Relaxed structures from a DFT study of Pb on Ru's site at the top of the slip by 1/3[1-100] on (0001) in Ru (P63/mmc)

They can include metastable forms and reference structures, such as a clean host or a free molecule. Learned potentials proposed many of the starting structures, and made any amorphous part.

A guest at one site (PbRu119), relaxed in r2SCAN with the slip held:
120
Lattice="8.1128 -4.6839 0 0 9.3679 0 0 0.8743 21.4274" pbc="T T T"
Ru 5.411 -1.563 0.979
Ru 1.352 0.778 0.986
Ru 4.057 0.778 0.986
Ru 6.763 0.78 0.982
Ru 0 3.122 0.99
Ru 2.704 3.126 0.979
Ru 5.409 3.122 0.99
Ru 8.111 3.121 0.979
Ru 1.35 5.468 0.983
Ru 4.058 5.468 0.983
Ru 6.759 5.464 0.982
Ru 2.704 7.808 0.988
Ru 8.107 -3.12 3.11
Ru 4.057 -0.789 3.114
Ru 6.77 -0.787 3.132
Ru 2.704 1.564 3.129
Ru 5.414 1.564 3.11
Ru 8.11 1.563 3.124
Ru 1.341 3.908 3.108
Ru 4.068 3.908 3.108
Ru 6.751 3.897 3.132
Ru 5.411 6.247 3.124
Ru 2.704 6.253 3.124
Ru 1.351 8.579 3.114
Ru 5.412 -1.56 5.233
Ru 1.326 0.76 5.192
Ru 4.082 0.76 5.192
Ru 6.758 0.776 5.237
Ru 8.109 3.124 5.233
Ru 2.704 3.173 5.173
Ru 1.349 5.464 5.231
Ru 4.06 5.464 5.231
Ru 6.764 5.46 5.237
Ru 2.704 7.816 5.244
Ru 0.019 3.117 5.268
Ru 5.39 3.117 5.268
Ru 8.102 1.57 7.318
Ru 2.704 6.248 7.313
Ru 5.419 6.254 7.318
Ru 8 -3.131 7.366
Ru 4.097 -0.883 7.397
Ru 6.759 -0.787 7.356
Pb 2.704 1.569 7.449
Ru 5.521 1.553 7.366
Ru 6.763 3.897 7.356
Ru 1.295 4.006 7.4
Ru 4.114 4.006 7.4
Ru 1.311 8.485 7.397
Ru 1.367 6.347 9.646
Ru 4.041 6.347 9.646
Ru 6.768 -3.023 9.682
Ru 2.704 -0.7 9.709
Ru 5.411 -0.678 9.686
Ru 8.096 -0.698 9.683
Ru 6.753 1.661 9.682
Ru 2.704 3.974 9.668
Ru 5.425 3.986 9.683
Ru 8.11 4.006 9.686
Ru 1.285 1.661 9.762
Ru 4.123 1.661 9.762
Ru 5.401 -2.251 11.779
Ru 8.1 -2.24 11.791
Ru 1.35 0.084 11.803
Ru 4.059 0.084 11.803
Ru 6.763 0.096 11.791
Ru 2.704 2.44 11.788
Ru 5.421 2.443 11.791
Ru 1.354 4.78 11.772
Ru 4.055 4.78 11.772
Ru 6.758 4.78 11.791
Ru 0.008 7.117 11.779
Ru 2.704 7.116 11.766
Ru 6.756 -3.028 13.9
Ru 2.704 -0.693 13.907
Ru 5.41 -0.69 13.897
Ru 1.354 1.655 13.907
Ru 4.055 1.655 13.907
Ru 6.765 1.656 13.9
Ru 0.004 4.001 13.902
Ru 2.704 3.999 13.892
Ru 5.404 4.001 13.902
Ru 8.111 3.994 13.897
Ru 1.353 6.338 13.895
Ru 4.055 6.338 13.895
Ru 5.407 -2.249 16.04
Ru 8.111 -2.247 16.035
Ru 1.352 0.093 16.041
Ru 4.057 0.093 16.041
Ru 6.761 0.093 16.04
Ru 2.704 2.437 16.042
Ru 5.411 2.437 16.035
Ru 1.351 4.778 16.041
Ru 4.057 4.778 16.041
Ru 6.761 4.776 16.04
Ru 0.001 7.119 16.04
Ru 2.704 7.119 16.038
Ru 6.762 -3.029 18.166
Ru 2.704 -0.687 18.167
Ru 5.409 -0.687 18.165
Ru 1.353 1.655 18.163
Ru 4.056 1.655 18.163
Ru 6.76 1.655 18.166
Ru 0.001 3.997 18.167
Ru 2.704 3.998 18.155
Ru 5.407 3.997 18.167
Ru 1.351 6.339 18.166
Ru 4.058 6.339 18.166
Ru -0.001 8.681 18.165
Ru 5.409 -2.248 20.283
Ru 1.352 0.094 20.281
Ru 4.056 0.094 20.281
Ru 6.763 0.093 20.284
Ru 0.002 2.436 20.278
Ru 2.704 2.437 20.299
Ru 5.406 2.436 20.278
Ru 1.353 4.775 20.282
Ru 4.056 4.775 20.282
Ru 6.758 4.777 20.284
Ru 0 7.12 20.283
Ru 2.704 7.121 20.277

A guest at one site (PbRu119), relaxed in r2SCAN with the slip held:
120
Lattice="8.1128 -4.6839 0 0 9.3679 0 0 0.8743 21.4274" pbc="T T T"
Ru 5.403 -1.559 0.984
Ru 8.11 -1.548 0.969
Ru 1.352 0.779 0.994
Ru 4.066 0.776 0.969
Ru 6.758 0.78 0.976
Ru 2.707 3.136 0.969
Ru 5.414 3.125 0.984
Ru 8.102 3.115 0.968
Ru 1.352 5.46 0.986
Ru 4.059 5.464 0.976
Ru 6.751 5.46 0.969
Ru 2.715 7.799 0.968
Ru 8.086 -3.111 3.054
Ru 4.055 -0.776 3.128
Ru 6.752 -0.775 3.114
Ru 2.731 1.573 3.054
Ru 5.408 1.562 3.119
Ru 8.107 1.556 3.11
Ru 1.352 3.9 3.122
Ru 4.065 3.908 3.114
Ru 6.762 3.908 3.128
Ru 2.71 6.24 3.11
Ru 5.409 6.246 3.119
Ru 1.352 8.558 3.057
Ru 8.083 -1.5 5.243
Ru 6.753 0.781 5.248
Ru 8.08 3.066 5.245
Ru 2.734 3.184 5.243
Ru 1.352 5.466 5.225
Ru 4.065 5.465 5.248
Ru 2.737 7.75 5.245
Ru 5.409 -1.56 5.251
Ru 4.106 0.776 5.271
Ru 5.408 3.124 5.251
Ru 6.711 5.46 5.271
Pb 1.352 0.775 5.373
Ru 1.352 3.921 7.318
Ru 0.016 6.212 7.337
Ru 2.688 6.212 7.337
Ru 4.035 -0.792 7.361
Ru 6.741 -0.751 7.352
Ru 5.403 1.575 7.374
Ru 4.076 3.933 7.352
Ru 6.782 3.892 7.361
Ru 5.414 6.259 7.374
Ru 8.011 -3.035 7.53
Ru 2.806 1.649 7.53
Ru 1.352 8.397 7.558
Ru 1.352 6.393 9.643
Ru 6.732 -3.04 9.714
Ru 2.745 -0.668 9.713
Ru 5.393 -0.687 9.672
Ru 1.352 1.602 9.68
Ru 4.085 1.644 9.714
Ru 6.774 1.653 9.671
Ru 0.018 3.989 9.651
Ru 2.686 3.989 9.651
Ru 5.424 3.997 9.672
Ru 8.072 4.016 9.713
Ru 4.044 6.337 9.671
Ru 5.395 -2.244 11.789
Ru 1.352 0.093 11.796
Ru 4.069 0.098 11.805
Ru 6.77 0.087 11.763
Ru 0.004 2.438 11.782
Ru 2.701 2.438 11.782
Ru 5.423 2.439 11.789
Ru 8.111 2.432 11.781
Ru 1.352 4.777 11.757
Ru 4.047 4.771 11.763
Ru 6.748 4.782 11.805
Ru 2.706 7.116 11.781
Ru 6.762 -3.025 13.896
Ru 2.706 -0.689 13.902
Ru 5.415 -0.684 13.897
Ru 6.763 1.649 13.894
Ru 1.352 1.654 13.9
Ru 4.056 1.659 13.896
Ru 0.004 4.001 13.891
Ru 2.701 4.001 13.891
Ru 5.402 4 13.897
Ru 8.111 3.995 13.902
Ru 1.352 6.334 13.889
Ru 4.055 6.333 13.894
Ru 5.407 -2.248 16.033
Ru 1.352 0.092 16.031
Ru 4.057 0.094 16.034
Ru 6.762 0.093 16.032
Ru -0.001 2.436 16.031
Ru 2.705 2.436 16.031
Ru 5.41 2.436 16.033
Ru 1.352 4.779 16.032
Ru 4.055 4.777 16.032
Ru 6.76 4.778 16.034
Ru 0 7.119 16.033
Ru 2.705 7.119 16.033
Ru 6.765 -3.03 18.156
Ru 2.704 -0.686 18.156
Ru 5.406 -0.686 18.16
Ru 1.352 1.655 18.166
Ru 4.052 1.654 18.156
Ru 6.76 1.655 18.162
Ru 0.001 3.997 18.154
Ru 2.703 3.997 18.154
Ru 5.411 3.998 18.16
Ru 1.352 6.337 18.157
Ru 4.057 6.338 18.162
Ru 0 8.682 18.156
Ru 5.408 -2.249 20.275
Ru 1.352 0.092 20.283
Ru 4.055 0.096 20.284
Ru 6.761 0.093 20.273
Ru 0.001 2.436 20.282
Ru 2.703 2.436 20.282
Ru 5.409 2.435 20.275
Ru 8.112 2.435 20.274
Ru 1.352 4.776 20.284
Ru 4.056 4.777 20.273
Ru 6.762 4.78 20.284
Ru 2.705 7.119 20.274

A guest at one site (PbRu119), relaxed in r2SCAN with the slip held:
120
Lattice="8.1128 -4.6839 0 0 9.3679 0 0 0.8743 21.4274" pbc="T T T"
Ru 1.308 0.756 0.898
Ru 4.101 0.756 0.898
Ru 2.704 3.173 0.901
Ru 5.414 -1.563 0.977
Ru 6.763 0.778 0.975
Ru 0 3.121 0.987
Ru 5.408 3.121 0.987
Ru 8.108 3.121 0.977
Ru 1.352 5.47 0.976
Ru 4.057 5.47 0.976
Ru 6.758 5.462 0.975
Ru 2.704 7.805 0.984
Ru 8.037 -3.115 3.142
Ru 4.089 -0.848 3.139
Ru 6.76 -0.78 3.143
Pb 2.704 1.558 3.115
Ru 5.484 1.569 3.142
Ru 6.762 3.904 3.143
Ru 1.308 3.965 3.138
Ru 4.1 3.965 3.138
Ru 0 6.244 3.141
Ru 2.704 6.245 3.138
Ru 5.409 6.244 3.141
Ru 1.32 8.52 3.139
Ru 5.415 -1.565 5.275
Ru 6.766 0.775 5.278
Ru 0.004 3.125 5.27
Ru 5.405 3.125 5.27
Ru 8.106 3.119 5.275
Ru 2.704 3.158 5.345
Ru 1.354 5.475 5.272
Ru 4.054 5.475 5.272
Ru 6.756 5.459 5.278
Ru 2.704 7.808 5.263
Ru 1.324 0.759 5.356
Ru 4.085 0.759 5.356
Ru 8.091 -3.116 7.393
Ru 4.068 -0.803 7.4
Ru 6.759 -0.79 7.368
Ru 2.704 1.572 7.38
Ru 5.43 1.567 7.393
Ru 8.108 1.553 7.372
Ru 1.349 3.928 7.393
Ru 4.06 3.928 7.393
Ru 6.763 3.894 7.368
Ru 5.413 6.237 7.372
Ru 2.704 6.253 7.362
Ru 1.341 8.565 7.4
Ru 6.748 -3.025 9.686
Ru 2.704 -0.69 9.679
Ru 5.413 -0.676 9.679
Ru 8.108 -0.695 9.681
Ru 1.354 1.651 9.682
Ru 4.055 1.651 9.682
Ru 6.773 1.659 9.686
Ru 2.704 3.986 9.671
Ru 5.413 3.989 9.681
Ru 8.109 4.008 9.679
Ru 1.348 6.343 9.669
Ru 4.061 6.343 9.669
Ru 5.406 -2.246 11.776
Ru 1.353 0.093 11.78
Ru 4.055 0.093 11.78
Ru 6.764 0.095 11.78
Ru 0.001 2.434 11.778
Ru 2.704 2.436 11.778
Ru 5.407 2.434 11.778
Ru 1.352 4.778 11.772
Ru 4.056 4.778 11.772
Ru 6.757 4.779 11.78
Ru 0.002 7.122 11.776
Ru 2.704 7.118 11.774
Ru 6.76 -3.028 13.888
Ru 2.704 -0.689 13.889
Ru 5.409 -0.687 13.888
Ru 1.353 1.655 13.888
Ru 4.055 1.655 13.888
Ru 6.761 1.656 13.888
Ru 0.002 3.997 13.887
Ru 2.704 3.999 13.882
Ru 5.406 3.997 13.887
Ru 1.352 6.338 13.887
Ru 4.056 6.338 13.887
Ru 0 8.681 13.888
Ru 5.408 -2.248 16.027
Ru 1.352 0.094 16.024
Ru 4.056 0.094 16.024
Ru 6.763 0.092 16.027
Ru 0.002 2.437 16.023
Ru 2.704 2.435 16.038
Ru 5.407 2.437 16.023
Ru 1.352 4.777 16.022
Ru 4.056 4.777 16.022
Ru 6.759 4.776 16.027
Ru 0 7.12 16.027
Ru 2.704 7.121 16.024
Ru 6.759 -3.029 18.152
Ru 2.704 -0.687 18.155
Ru 5.41 -0.688 18.153
Ru 1.35 1.653 18.154
Ru 4.058 1.653 18.154
Ru 6.762 1.655 18.152
Ru 0.002 3.997 18.156
Ru 2.704 3.999 18.152
Ru 5.407 3.997 18.156
Ru 8.111 3.996 18.153
Ru 1.352 6.341 18.152
Ru 4.057 6.341 18.152
Ru 5.408 -2.248 20.271
Ru 8.099 -2.242 20.262
Ru 1.351 0.079 20.263
Ru 4.057 0.079 20.263
Ru 6.766 0.091 20.279
Ru 2.704 2.438 20.282
Ru 5.422 2.442 20.262
Ru 1.34 4.786 20.262
Ru 4.069 4.786 20.262
Ru 6.756 4.775 20.279
Ru 0 7.12 20.271
Ru 2.704 7.124 20.277

A guest at one site (PbRu119), relaxed in r2SCAN with the slip held:
120
Lattice="8.1128 -4.6839 0 0 9.3679 0 0 0.8743 21.4274" pbc="T T T"
Ru 5.41 -1.563 0.994
Ru 8.082 -1.489 0.994
Pb 1.352 0.781 0.999
Ru 4.136 0.771 0.994
Ru 6.762 0.781 0.994
Ru 5.407 3.121 0.994
Ru 8.067 3.059 0.994
Ru 2.735 3.195 0.994
Ru 1.352 5.468 0.995
Ru 4.055 5.465 0.994
Ru 6.681 5.455 0.994
Ru 2.75 7.743 0.994
Ru 8.074 -3.101 3.23
Ru 4.052 -0.778 3.152
Ru 6.755 -0.779 3.157
Ru 2.744 1.583 3.23
Ru 5.413 1.563 3.159
Ru 8.111 1.557 3.16
Ru 1.352 3.903 3.15
Ru 4.062 3.905 3.157
Ru 6.765 3.906 3.152
Ru 2.706 6.241 3.16
Ru 5.404 6.247 3.159
Ru 1.352 8.539 3.232
Ru 5.405 -1.558 5.267
Ru 8.111 -1.545 5.281
Ru 1.352 0.78 5.277
Ru 4.066 0.775 5.287
Ru 6.761 0.778 5.275
Ru 2.706 3.139 5.281
Ru 5.412 3.126 5.267
Ru 8.1 3.112 5.289
Ru 1.352 5.463 5.265
Ru 4.057 5.462 5.275
Ru 6.751 5.459 5.287
Ru 2.717 7.796 5.289
Ru 8.11 -3.112 7.378
Ru 4.05 -0.777 7.375
Ru 6.757 -0.782 7.376
Ru 2.707 1.572 7.378
Ru 5.412 1.559 7.374
Ru 1.352 3.901 7.364
Ru 4.06 3.902 7.376
Ru 6.767 3.907 7.375
Ru 0 6.237 7.378
Ru 2.705 6.237 7.378
Ru 5.405 6.243 7.374
Ru 1.352 8.583 7.38
Ru 6.758 -3.03 9.67
Ru 2.704 -0.686 9.676
Ru 5.409 -0.687 9.67
Ru 1.352 1.645 9.673
Ru 4.059 1.654 9.67
Ru 6.761 1.658 9.673
Ru 0 3.996 9.668
Ru 2.705 3.996 9.668
Ru 5.408 3.997 9.67
Ru 1.352 6.344 9.669
Ru 4.056 6.342 9.673
Ru 0 8.682 9.676
Ru 5.409 -2.248 11.769
Ru 1.352 0.094 11.771
Ru 4.057 0.094 11.77
Ru 6.763 0.093 11.766
Ru 0.001 2.436 11.765
Ru 2.703 2.436 11.765
Ru 5.408 2.436 11.769
Ru 1.352 4.778 11.766
Ru 4.054 4.777 11.766
Ru 6.76 4.777 11.77
Ru 0 7.119 11.77
Ru 2.704 7.119 11.77
Ru 6.763 -3.03 13.878
Ru 2.705 -0.686 13.879
Ru 5.407 -0.686 13.879
Ru 1.352 1.656 13.895
Ru 4.054 1.654 13.878
Ru 6.76 1.655 13.881
Ru 0.002 3.996 13.876
Ru 2.702 3.996 13.876
Ru 5.41 3.998 13.879
Ru 1.352 6.337 13.879
Ru 4.057 6.339 13.881
Ru -0.001 8.681 13.879
Ru 5.407 -2.248 16.018
Ru 8.111 -2.247 16.022
Ru 1.352 0.09 16.02
Ru 4.056 0.095 16.026
Ru 6.759 0.095 16.018
Ru 2.706 2.437 16.022
Ru 5.411 2.436 16.018
Ru 1.352 4.779 16.024
Ru 4.058 4.779 16.018
Ru 6.762 4.779 16.026
Ru -0.001 7.117 16.019
Ru 2.705 7.117 16.019
Ru 6.748 -3.036 18.137
Ru 2.717 -0.696 18.139
Ru 8.112 -0.672 18.137
Ru 4.069 1.648 18.137
Ru 2.705 4.012 18.137
Ru 8.1 3.988 18.139
Ru 5.405 -0.685 18.156
Ru 1.352 1.654 18.155
Ru 6.761 1.655 18.151
Ru 5.412 3.999 18.156
Ru 1.352 6.336 18.156
Ru 4.057 6.339 18.151
Ru 8.073 -2.225 20.198
Ru 1.352 0.048 20.199
Ru 2.745 2.459 20.198
Ru 5.405 -2.246 20.27
Ru 4.054 0.095 20.283
Ru 6.755 0.096 20.27
Ru 5.412 2.438 20.27
Ru 1.352 4.776 20.28
Ru 4.062 4.78 20.27
Ru 6.763 4.779 20.283
Ru 0.001 7.114 20.27
Ru 2.703 7.114 20.27

A guest at one site (PbRu119), relaxed in r2SCAN with the slip held:
120
Lattice="8.1128 -4.6839 0 0 9.3679 0 0 0.8743 21.4274" pbc="T T T"
Ru 5.404 -1.557 1.004
Ru 8.11 -1.545 1.021
Ru 1.352 0.78 1.001
Ru 4.07 0.774 1.024
Ru 6.76 0.78 1.01
Ru 2.707 3.139 1.021
Ru 5.413 3.127 1.004
Ru 8.1 3.112 1.022
Ru 1.352 5.459 1.004
Ru 4.057 5.464 1.01
Ru 6.747 5.458 1.024
Ru 2.718 7.796 1.022
Ru 4.054 -0.781 3.148
Ru 0 1.563 3.149
Ru 2.705 1.563 3.149
Ru 1.352 3.903 3.147
Ru 6.763 3.903 3.148
Ru 6.759 -0.778 3.154
Ru 5.41 1.56 3.156
Ru 8.111 1.559 3.153
Ru 4.058 3.906 3.154
Ru 2.706 6.243 3.153
Ru 5.407 6.244 3.156
Ru 1.352 8.585 3.151
Ru 5.408 -1.56 5.265
Ru 8.112 -1.562 5.266
Ru 1.352 0.783 5.257
Ru 4.052 0.778 5.27
Ru 6.76 0.783 5.264
Ru 2.705 3.122 5.266
Ru 5.41 3.124 5.265
Ru 1.352 5.463 5.266
Ru 4.057 5.467 5.264
Ru 6.765 5.462 5.27
Ru 0.003 7.806 5.27
Ru 2.701 7.806 5.27
Ru 8.104 -3.117 7.368
Ru 4.057 -0.787 7.362
Ru 6.761 -0.777 7.362
Ru 2.713 1.566 7.368
Ru 5.401 1.56 7.363
Ru 1.352 3.901 7.358
Ru 4.056 3.907 7.362
Ru 6.76 3.897 7.362
Ru 0.006 6.241 7.364
Ru 2.699 6.241 7.364
Ru 5.416 6.244 7.363
Ru 1.352 8.597 7.372
Ru 6.76 -3.031 9.656
Ru 2.705 -0.685 9.655
Ru 5.405 -0.681 9.658
Ru 1.352 1.646 9.669
Ru 4.057 1.653 9.656
Ru 6.76 1.656 9.659
Ru 0.002 3.994 9.65
Ru 2.703 3.994 9.65
Ru 5.412 4.003 9.658
Ru 1.352 6.34 9.657
Ru 4.057 6.34 9.659
Ru -0.001 8.683 9.655
Ru 5.407 -2.247 11.755
Ru 1.352 0.089 11.763
Ru 4.057 0.095 11.761
Ru 6.761 0.093 11.754
Ru 0 2.436 11.759
Ru 2.704 2.436 11.759
Ru 5.41 2.437 11.755
Ru 1.352 4.78 11.756
Ru 4.056 4.777 11.754
Ru 6.76 4.779 11.761
Ru 0 7.118 11.757
Ru 2.704 7.118 11.757
Ru 6.747 -3.034 13.86
Ru 2.719 -0.695 13.862
Ru 5.405 -0.683 13.878
Ru 4.07 1.65 13.86
Ru 1.352 1.653 13.883
Ru 6.76 1.653 13.87
Ru 0 4.013 13.858
Ru 2.704 4.013 13.858
Ru 5.412 4.001 13.878
Ru 8.098 3.989 13.862
Ru 1.352 6.333 13.879
Ru 4.057 6.337 13.87
Ru 8.068 -2.224 15.933
Ru 1.352 0.043 15.935
Ru 2.749 2.46 15.933
Ru 5.405 -2.246 16.015
Ru 4.056 0.095 16.026
Ru 6.756 0.096 16.018
Ru 5.412 2.438 16.015
Ru 1.352 4.779 16.025
Ru 4.061 4.78 16.018
Ru 6.761 4.778 16.026
Ru 0 7.115 16.016
Ru 2.704 7.115 16.016
Ru 6.688 -3.037 18.165
Ru 2.747 -0.746 18.167
Ru 5.41 -0.689 18.167
Ru 8.084 -0.621 18.164
Ru 4.13 1.647 18.165
Pb 1.352 1.656 18.154
Ru 6.762 1.656 18.166
Ru 8.07 3.938 18.167
Ru 5.407 3.995 18.167
Ru 2.733 4.063 18.164
Ru 1.352 6.343 18.168
Ru 4.055 6.34 18.166
Ru 5.404 -2.246 20.308
Ru 4.055 0.095 20.297
Ru 6.756 0.097 20.306
Ru 5.413 2.438 20.308
Ru 1.352 4.777 20.296
Ru 4.061 4.781 20.306
Ru 6.762 4.779 20.297
Ru -0.001 7.112 20.308
Ru 2.705 7.112 20.308
Ru 8.074 -2.226 20.383
Ru 2.743 2.458 20.383
Ru 1.352 9.418 20.383
